Relaxed crystal structures

Mg4P6N12Te (P1), relaxed in r2SCAN:
{"group": "P1", "cell": {"a": 8.533, "b": 8.395, "c": 4.728, "alpha": 90.06, "beta": 89.68, "gamma": 120.56}, "sites": [["Mg", "1a", 0.359, 0.224, 0.75], ["Mg", "1a", 0.7591, 0.066, 0.7391], ["Mg", "1a", 0.8612, 0.5715, 0.7443], ["Mg", "1a", 0.0987, 0.7856, 0.2321], ["P", "1a", 0.5049, 0.0879, 0.2464], ["P", "1a", 0.886, 0.3537, 0.2379], ["P", "1a", 0.6106, 0.4741, 0.2349], ["P", "1a", 0.3783, 0.8512, 0.74], ["P", "1a", 0.4997, 0.5949, 0.7199], ["P", "1a", 0.1214, 0.4669, 0.7307], ["N", "1a", 0.471, 0.258, 0.3264], ["N", "1a", 0.7159, 0.1481, 0.3248], ["N", "1a", 0.8282, 0.5177, 0.2872], ["N", "1a", 0.1734, 0.68, 0.8267], ["N", "1a", 0.533, 0.7987, 0.7973], ["N", "1a", 0.2892, 0.4354, 0.7882], ["N", "1a", 0.4559, 0.0492, -0.0927], ["N", "1a", -0.0787, 0.3426, -0.1046], ["N", "1a", 0.6071, 0.5044, -0.1077], ["N", "1a", 0.359, -0.0981, 0.4114], ["N", "1a", 0.069, 0.4239, 0.4026], ["N", "1a", 0.5712, 0.6109, 0.4019], ["Te", "1a", 0.003, -0.0522, 0.7612]]}
